Relaxed structures from a DFT study of Sn on Ge's site at the 90° Shockley partial in Ge (Fd-3m)

They can include metastable forms and reference structures, such as a clean host or a free molecule. Learned potentials proposed many of the starting structures, and made any amorphous part.

Carriers that the clean core traps (Ge576, charge -2), relaxed in r2SCAN:
576
Lattice="19.6666 -19.7399 -0.006 21.9507 19.7399 -0.0039 0 0 16.0607" pbc="T T T"
Ge 17.184 -13.559 0.042
Ge 24.104 -13.556 0.036
Ge 19.495 -12.736 0.033
Ge 26.372 -12.688 0.026
Ge 12.453 -10.284 0.032
Ge 19.463 -10.274 -0.006
Ge 14.792 -9.449 -0.002
Ge 7.799 -6.942 0.049
Ge 10.131 -6.038 0.046
Ge 32.075 6.043 0.04
Ge 34.406 6.952 0.045
Ge 27.414 9.459 -0.001
Ge 22.746 10.286 -0.006
Ge 29.754 10.293 0.028
Ge 15.834 12.701 0.029
Ge 22.711 12.748 0.034
Ge 18.103 13.568 0.038
Ge 25.022 13.57 0.043
Ge 21.933 -16.854 0.089
Ge 17.285 -16.02 0.08
Ge 10.121 -3.517 0.062
Ge 33.176 -3.005 0.103
Ge 5.277 -2.865 0.101
Ge 36.929 2.877 0.092
Ge 9.036 3.023 0.109
Ge 32.085 3.521 0.055
Ge 4.536 3.731 0.092
Ge 18.006 16.021 0.09
Ge 24.922 16.031 0.084
Ge 20.276 16.866 0.091
Ge 4.935 -0.404 0.24
Ge 39.63 -0.411 0.163
Ge 2.584 0.425 0.174
Ge 37.277 0.416 0.221
Ge 32.715 -0.622 0.498
Ge 9.492 0.644 0.514
Ge 30.359 -0.638 1.548
Ge 11.85 0.66 1.518
Ge 16.45 -0.413 1.78
Ge 23.395 -0.403 1.849
Ge 18.807 0.415 1.846
Ge 25.754 0.422 1.793
Ge 29.776 -10.225 1.939
Ge 32.086 -7.086 1.937
Ge 25.23 -6.987 1.944
Ge 20.663 -6.161 1.948
Ge 27.529 -6.18 1.924
Ge 20.776 -3.699 1.909
Ge 27.593 -3.74 1.888
Ge 13.729 -3.628 1.903
Ge 29.904 -3.024 1.873
Ge 16.132 -2.862 1.899
Ge 23.108 -2.856 1.9
Ge 19.101 2.867 1.898
Ge 26.076 2.872 1.9
Ge 12.306 3.042 1.868
Ge 28.478 3.639 1.909
Ge 21.433 3.71 1.91
Ge 14.619 3.752 1.883
Ge 14.679 6.192 1.923
Ge 21.545 6.172 1.948
Ge 16.979 6.999 1.945
Ge 10.121 7.1 1.939
Ge 12.433 10.239 1.944
Ge 20.662 -13.561 2.046
Ge 15.994 -12.745 2.044
Ge 22.954 -12.729 2.037
Ge 15.97 -10.272 2.009
Ge 22.917 -10.274 1.995
Ge 18.299 -9.453 1.997
Ge 11.288 -9.421 2.04
Ge 25.208 -9.432 1.982
Ge 18.334 -6.988 1.956
Ge 11.303 -6.911 2.043
Ge 34.357 -6.24 2.037
Ge 13.662 -6.113 1.962
Ge 28.544 6.124 1.965
Ge 7.85 6.255 2.045
Ge 30.905 6.92 2.037
Ge 23.875 6.999 1.957
Ge 17 9.444 1.983
Ge 30.92 9.43 2.036
Ge 23.908 9.464 1.997
Ge 19.292 10.286 1.996
Ge 26.238 10.283 2.01
Ge 19.252 12.741 2.039
Ge 26.212 12.757 2.046
Ge 21.545 13.573 2.047
Ge 18.477 -16.848 2.095
Ge 20.767 -16.017 2.09
Ge 13.67 -13.587 2.061
Ge 6.587 -6.141 2.062
Ge 34.3 -3.81 2.098
Ge 6.51 -3.666 2.096
Ge 36.526 -2.885 2.101
Ge 8.828 -2.765 2.107
Ge 33.381 2.771 2.097
Ge 5.683 2.898 2.109
Ge 35.695 3.678 2.087
Ge 7.908 3.823 2.105
Ge 21.44 16.029 2.091
Ge 23.731 16.86 2.098
Ge 1.471 -0.415 2.176
Ge 36.17 -0.431 2.248
Ge 40.743 0.429 2.166
Ge 6.044 0.445 2.271
Ge 33.794 0.331 2.442
Ge 8.424 -0.32 2.455
Ge 12.93 -0.307 3.596
Ge 29.27 0.314 3.626
Ge 26.876 -0.41 3.781
Ge 15.328 0.423 3.764
Ge 28.63 -9.44 3.949
Ge 28.632 -7.021 3.935
Ge 30.946 -6.313 3.934
Ge 24.116 -6.144 3.947
Ge 30.954 -3.91 3.903
Ge 17.282 -3.698 3.913
Ge 24.222 -3.685 3.911
Ge 19.642 -2.872 3.913
Ge 26.54 -2.858 3.888
Ge 12.561 -2.759 3.902
Ge 19.926 -0.417 3.859
Ge 22.276 0.428 3.862
Ge 29.641 2.768 3.909
Ge 15.671 2.87 3.883
Ge 22.568 2.883 3.913
Ge 17.988 3.697 3.908
Ge 24.928 3.707 3.914
Ge 11.256 3.928 3.9
Ge 18.093 6.156 3.948
Ge 11.262 6.331 3.935
Ge 13.577 7.035 3.935
Ge 19.496 -12.735 4.048
Ge 26.372 -12.688 4.042
Ge 12.453 -10.284 4.047
Ge 19.462 -10.274 4.009
Ge 26.34 -10.254 3.994
Ge 14.793 -9.449 4.013
Ge 21.773 -9.444 3.997
Ge 14.824 -6.964 3.974
Ge 21.806 -6.984 3.96
Ge 17.177 -6.164 3.959
Ge 25.03 6.174 3.96
Ge 20.404 6.996 3.96
Ge 27.383 6.975 3.977
Ge 13.579 9.454 3.953
Ge 20.435 9.456 3.999
Ge 27.414 9.459 4.014
Ge 15.87 10.267 3.996
Ge 22.746 10.286 4.009
Ge 29.754 10.293 4.043
Ge 15.834 12.702 4.045
Ge 22.711 12.748 4.049
Ge 21.935 -16.854 4.104
Ge 17.282 -16.021 4.094
Ge 17.185 -13.559 4.057
Ge 24.105 -13.556 4.051
Ge 7.799 -6.942 4.064
Ge 10.131 -6.037 4.062
Ge 10.121 -3.517 4.077
Ge 33.177 -3.006 4.119
Ge 5.277 -2.865 4.117
Ge 36.926 2.876 4.107
Ge 9.036 3.024 4.124
Ge 32.086 3.522 4.07
Ge 4.537 3.731 4.107
Ge 32.075 6.044 4.055
Ge 34.406 6.952 4.06
Ge 18.103 13.569 4.053
Ge 25.022 13.571 4.059
Ge 18.005 16.021 4.105
Ge 24.922 16.031 4.099
Ge 20.275 16.867 4.106
Ge 39.632 -0.41 4.178
Ge 2.584 0.425 4.189
Ge 37.279 0.416 4.237
Ge 4.934 -0.404 4.255
Ge 32.716 -0.623 4.515
Ge 9.492 0.644 4.529
Ge 11.85 0.66 5.533
Ge 30.361 -0.637 5.566
Ge 16.449 -0.413 5.795
Ge 25.755 0.422 5.809
Ge 27.529 -6.179 5.939
Ge 20.776 -3.699 5.925
Ge 27.594 -3.74 5.903
Ge 13.729 -3.628 5.918
Ge 29.904 -3.023 5.888
Ge 16.132 -2.862 5.914
Ge 23.108 -2.856 5.916
Ge 23.395 -0.403 5.864
Ge 18.807 0.415 5.861
Ge 19.101 2.867 5.912
Ge 26.077 2.871 5.916
Ge 12.306 3.042 5.883
Ge 28.478 3.638 5.925
Ge 21.433 3.71 5.924
Ge 14.619 3.752 5.898
Ge 14.679 6.192 5.938
Ge 15.97 -10.272 6.024
Ge 22.917 -10.274 6.01
Ge 29.776 -10.225 5.954
Ge 18.299 -9.453 6.012
Ge 25.208 -9.432 5.997
Ge 32.086 -7.086 5.952
Ge 18.334 -6.988 5.971
Ge 25.23 -6.986 5.959
Ge 20.664 -6.161 5.963
Ge 13.662 -6.113 5.977
Ge 28.545 6.123 5.98
Ge 21.545 6.172 5.963
Ge 16.979 6.998 5.96
Ge 23.875 6.999 5.973
Ge 10.121 7.1 5.955
Ge 17 9.443 5.999
Ge 23.908 9.464 6.012
Ge 12.433 10.239 5.959
Ge 19.292 10.286 6.011
Ge 26.237 10.284 6.025
Ge 18.477 -16.848 6.109
Ge 20.767 -16.018 6.104
Ge 13.67 -13.587 6.076
Ge 20.662 -13.561 6.061
Ge 15.994 -12.745 6.059
Ge 22.954 -12.729 6.053
Ge 11.288 -9.421 6.056
Ge 11.303 -6.911 6.058
Ge 34.357 -6.241 6.053
Ge 6.587 -6.141 6.077
Ge 34.3 -3.811 6.114
Ge 6.51 -3.667 6.112
Ge 36.526 -2.885 6.116
Ge 8.828 -2.765 6.122
Ge 33.38 2.771 6.112
Ge 5.683 2.898 6.125
Ge 35.695 3.679 6.103
Ge 7.908 3.823 6.12
Ge 7.85 6.255 6.061
Ge 30.905 6.92 6.052
Ge 30.92 9.43 6.051
Ge 19.252 12.741 6.055
Ge 26.212 12.757 6.061
Ge 21.545 13.573 6.062
Ge 21.44 16.029 6.106
Ge 23.731 16.86 6.113
Ge 1.472 -0.415 6.191
Ge 40.744 0.429 6.182
Ge 36.17 -0.431 6.262
Ge 6.043 0.445 6.286
Ge 8.424 -0.32 6.471
Ge 33.796 0.332 6.458
Ge 12.93 -0.307 7.612
Ge 29.269 0.314 7.643
Ge 26.875 -0.411 7.797
Ge 15.328 0.423 7.78
Ge 30.946 -6.313 7.95
Ge 30.954 -3.91 7.919
Ge 17.282 -3.698 7.928
Ge 24.222 -3.685 7.926
Ge 19.641 -2.872 7.928
Ge 26.54 -2.858 7.903
Ge 12.561 -2.759 7.918
Ge 19.926 -0.417 7.874
Ge 22.276 0.428 7.877
Ge 29.642 2.767 7.925
Ge 15.671 2.869 7.898
Ge 22.565 2.883 7.928
Ge 17.989 3.697 7.923
Ge 24.926 3.707 7.929
Ge 11.256 3.928 7.915
Ge 13.577 7.035 7.95
Ge 19.463 -10.274 8.024
Ge 26.34 -10.254 8.009
Ge 14.792 -9.449 8.028
Ge 21.774 -9.444 8.012
Ge 28.63 -9.44 7.964
Ge 14.824 -6.964 7.989
Ge 21.806 -6.984 7.975
Ge 28.632 -7.021 7.95
Ge 17.177 -6.164 7.974
Ge 24.116 -6.144 7.963
Ge 18.093 6.156 7.963
Ge 25.031 6.174 7.976
Ge 11.262 6.33 7.95
Ge 20.403 6.996 7.975
Ge 27.384 6.976 7.992
Ge 13.579 9.454 7.968
Ge 20.435 9.456 8.014
Ge 27.414 9.459 8.029
Ge 15.87 10.267 8.011
Ge 22.746 10.286 8.024
Ge 21.933 -16.854 8.12
Ge 17.285 -16.021 8.109
Ge 17.184 -13.559 8.072
Ge 24.104 -13.556 8.066
Ge 19.495 -12.736 8.063
Ge 26.372 -12.688 8.057
Ge 12.453 -10.284 8.062
Ge 7.799 -6.942 8.079
Ge 10.131 -6.037 8.077
Ge 10.121 -3.517 8.093
Ge 33.177 -3.005 8.134
Ge 5.277 -2.865 8.132
Ge 36.928 2.877 8.121
Ge 9.036 3.023 8.14
Ge 32.085 3.521 8.085
Ge 4.536 3.731 8.122
Ge 32.075 6.043 8.07
Ge 34.406 6.952 8.075
Ge 29.754 10.293 8.058
Ge 15.834 12.701 8.06
Ge 22.711 12.748 8.064
Ge 18.103 13.569 8.068
Ge 25.022 13.571 8.074
Ge 18.006 16.021 8.12
Ge 24.922 16.031 8.114
Ge 20.276 16.866 8.121
Ge 39.632 -0.411 8.193
Ge 2.584 0.425 8.205
Ge 4.934 -0.404 8.27
Ge 37.279 0.416 8.251
Ge 32.714 -0.622 8.529
Ge 9.492 0.644 8.544
Ge 11.85 0.66 9.548
Ge 30.36 -0.638 9.583
Ge 16.449 -0.413 9.81
Ge 25.754 0.422 9.824
Ge 20.776 -3.699 9.94
Ge 27.593 -3.741 9.918
Ge 13.729 -3.628 9.934
Ge 29.904 -3.024 9.904
Ge 16.132 -2.862 9.929
Ge 23.108 -2.856 9.93
Ge 23.395 -0.403 9.879
Ge 18.807 0.414 9.876
Ge 19.101 2.867 9.928
Ge 26.076 2.872 9.93
Ge 12.306 3.042 9.898
Ge 28.478 3.639 9.939
Ge 21.434 3.709 9.94
Ge 14.619 3.752 9.913
Ge 15.97 -10.272 10.039
Ge 22.917 -10.275 10.025
Ge 29.776 -10.225 9.969
Ge 18.299 -9.453 10.027
Ge 25.208 -9.432 10.012
Ge 32.085 -7.086 9.967
Ge 18.334 -6.988 9.986
Ge 25.229 -6.987 9.975
Ge 20.663 -6.161 9.978
Ge 27.529 -6.18 9.955
Ge 13.662 -6.113 9.992
Ge 28.544 6.124 9.996
Ge 14.679 6.192 9.953
Ge 21.544 6.172 9.978
Ge 16.979 6.998 9.976
Ge 23.874 6.999 9.988
Ge 10.121 7.1 9.97
Ge 17 9.443 10.014
Ge 23.908 9.464 10.027
Ge 12.433 10.239 9.974
Ge 19.292 10.286 10.027
Ge 26.238 10.283 10.041
Ge 18.476 -16.848 10.125
Ge 20.766 -16.018 10.119
Ge 13.669 -13.588 10.091
Ge 20.662 -13.561 10.077
Ge 15.993 -12.745 10.074
Ge 22.954 -12.73 10.068
Ge 11.287 -9.422 10.071
Ge 11.302 -6.911 10.073
Ge 34.357 -6.241 10.067
Ge 6.587 -6.141 10.092
Ge 34.301 -3.811 10.128
Ge 6.51 -3.667 10.127
Ge 36.526 -2.885 10.131
Ge 8.827 -2.765 10.137
Ge 33.381 2.77 10.126
Ge 5.683 2.898 10.14
Ge 35.696 3.677 10.117
Ge 7.908 3.823 10.135
Ge 7.85 6.255 10.076
Ge 30.904 6.92 10.067
Ge 30.919 9.43 10.066
Ge 19.252 12.741 10.07
Ge 26.212 12.757 10.076
Ge 21.545 13.573 10.078
Ge 21.44 16.029 10.121
Ge 23.731 16.86 10.129
Ge 1.471 -0.415 10.206
Ge 40.743 0.428 10.197
Ge 36.17 -0.432 10.277
Ge 6.043 0.445 10.301
Ge 8.424 -0.321 10.486
Ge 33.796 0.331 10.471
Ge 12.93 -0.307 11.627
Ge 29.266 0.316 11.657
Ge 26.874 -0.411 11.812
Ge 15.328 0.423 11.795
Ge 30.955 -3.911 11.933
Ge 17.282 -3.697 11.943
Ge 24.221 -3.686 11.941
Ge 19.642 -2.872 11.944
Ge 26.539 -2.859 11.919
Ge 12.561 -2.759 11.933
Ge 19.926 -0.417 11.889
Ge 22.276 0.428 11.892
Ge 29.64 2.769 11.94
Ge 15.671 2.869 11.913
Ge 22.568 2.883 11.944
Ge 17.988 3.697 11.938
Ge 24.928 3.708 11.944
Ge 11.256 3.928 11.93
Ge 19.462 -10.275 12.039
Ge 26.34 -10.255 12.024
Ge 14.794 -9.448 12.043
Ge 21.773 -9.445 12.028
Ge 28.63 -9.441 11.979
Ge 14.824 -6.964 12.004
Ge 21.805 -6.985 11.99
Ge 28.632 -7.022 11.965
Ge 30.946 -6.313 11.965
Ge 17.177 -6.164 11.989
Ge 24.115 -6.145 11.978
Ge 18.093 6.156 11.978
Ge 25.03 6.174 11.991
Ge 11.262 6.33 11.966
Ge 13.577 7.035 11.965
Ge 20.403 6.996 11.99
Ge 27.383 6.975 12.007
Ge 13.579 9.454 11.983
Ge 20.435 9.456 12.029
Ge 27.414 9.459 12.044
Ge 15.87 10.267 12.026
Ge 22.746 10.286 12.04
Ge 21.934 -16.854 12.135
Ge 17.282 -16.022 12.125
Ge 17.183 -13.56 12.087
Ge 24.105 -13.556 12.081
Ge 19.494 -12.736 12.078
Ge 26.372 -12.688 12.072
Ge 12.454 -10.283 12.077
Ge 7.799 -6.942 12.095
Ge 10.131 -6.038 12.092
Ge 10.121 -3.517 12.108
Ge 33.178 -3.006 12.148
Ge 5.277 -2.866 12.147
Ge 36.926 2.875 12.137
Ge 32.089 3.523 12.101
Ge 4.536 3.731 12.137
Ge 32.074 6.045 12.085
Ge 34.406 6.953 12.09
Ge 29.753 10.293 12.074
Ge 15.834 12.701 12.075
Ge 22.711 12.748 12.079
Ge 18.103 13.569 12.083
Ge 25.022 13.57 12.089
Ge 18.006 16.021 12.135
Ge 24.922 16.031 12.129
Ge 20.275 16.866 12.137
Ge 39.631 -0.41 12.209
Ge 2.584 0.425 12.22
Ge 9.036 3.023 12.155
Ge 4.934 -0.404 12.286
Ge 37.278 0.415 12.267
Ge 32.713 -0.623 12.539
Ge 9.492 0.644 12.56
Ge 30.358 -0.638 13.593
Ge 11.85 0.66 13.563
Ge 16.449 -0.413 13.825
Ge 25.753 0.422 13.839
Ge 27.593 -3.741 13.933
Ge 13.729 -3.628 13.949
Ge 29.904 -3.024 13.918
Ge 16.132 -2.862 13.945
Ge 23.107 -2.856 13.946
Ge 23.394 -0.403 13.895
Ge 18.807 0.414 13.891
Ge 19.101 2.867 13.942
Ge 26.076 2.872 13.947
Ge 12.306 3.042 13.913
Ge 14.619 3.752 13.929
Ge 22.917 -10.275 14.04
Ge 29.776 -10.225 13.984
Ge 18.299 -9.453 14.042
Ge 25.208 -9.432 14.027
Ge 32.085 -7.086 13.982
Ge 18.334 -6.988 14.002
Ge 25.229 -6.987 13.99
Ge 20.663 -6.161 13.994
Ge 27.529 -6.18 13.97
Ge 13.662 -6.113 14.008
Ge 20.775 -3.699 13.955
Ge 28.478 3.64 13.956
Ge 21.434 3.71 13.954
Ge 28.544 6.124 14.011
Ge 14.679 6.192 13.968
Ge 21.544 6.172 13.994
Ge 16.979 6.998 13.991
Ge 23.874 6.999 14.003
Ge 10.121 7.1 13.985
Ge 17 9.443 14.029
Ge 23.908 9.464 14.042
Ge 12.433 10.238 13.99
Ge 19.292 10.286 14.042
Ge 18.476 -16.848 14.139
Ge 20.767 -16.018 14.134
Ge 13.668 -13.587 14.106
Ge 20.662 -13.561 14.091
Ge 15.993 -12.745 14.089
Ge 22.954 -12.73 14.083
Ge 15.97 -10.272 14.055
Ge 11.287 -9.422 14.086
Ge 11.302 -6.911 14.088
Ge 34.357 -6.241 14.082
Ge 6.587 -6.141 14.108
Ge 34.3 -3.811 14.144
Ge 6.51 -3.667 14.142
Ge 36.526 -2.886 14.147
Ge 33.381 2.769 14.144
Ge 35.696 3.678 14.134
Ge 7.85 6.254 14.091
Ge 30.904 6.92 14.083
Ge 30.919 9.43 14.081
Ge 26.237 10.283 14.056
Ge 19.252 12.741 14.085
Ge 26.212 12.757 14.091
Ge 21.545 13.573 14.093
Ge 21.44 16.029 14.136
Ge 23.731 16.86 14.144
Ge 8.828 -2.765 14.152
Ge 1.471 -0.415 14.222
Ge 40.743 0.428 14.212
Ge 5.683 2.898 14.155
Ge 7.908 3.823 14.15
Ge 36.168 -0.433 14.293
Ge 6.044 0.445 14.316
Ge 8.424 -0.321 14.501
Ge 33.792 0.328 14.484
Ge 12.93 -0.307 15.642
Ge 29.268 0.315 15.67
Ge 26.874 -0.411 15.827
Ge 15.329 0.423 15.81
Ge 30.953 -3.911 15.948
Ge 26.54 -2.858 15.933
Ge 12.561 -2.759 15.948
Ge 19.926 -0.417 15.905
Ge 22.275 0.428 15.907
Ge 15.672 2.869 15.928
Ge 11.256 3.928 15.945
Ge 26.34 -10.254 16.039
Ge 21.773 -9.444 16.043
Ge 28.63 -9.441 15.994
Ge 14.824 -6.964 16.019
Ge 21.806 -6.984 16.005
Ge 28.632 -7.022 15.98
Ge 30.946 -6.313 15.979
Ge 17.177 -6.164 16.004
Ge 24.116 -6.144 15.993
Ge 17.281 -3.698 15.958
Ge 24.222 -3.685 15.956
Ge 19.641 -2.872 15.959
Ge 29.641 2.767 15.955
Ge 22.565 2.883 15.959
Ge 17.989 3.697 15.954
Ge 24.926 3.708 15.96
Ge 18.093 6.156 15.993
Ge 25.031 6.174 16.006
Ge 11.262 6.33 15.981
Ge 13.577 7.035 15.98
Ge 20.403 6.996 16.005
Ge 27.384 6.976 16.023
Ge 13.579 9.454 15.999
Ge 20.435 9.456 16.045
Ge 15.87 10.267 16.042
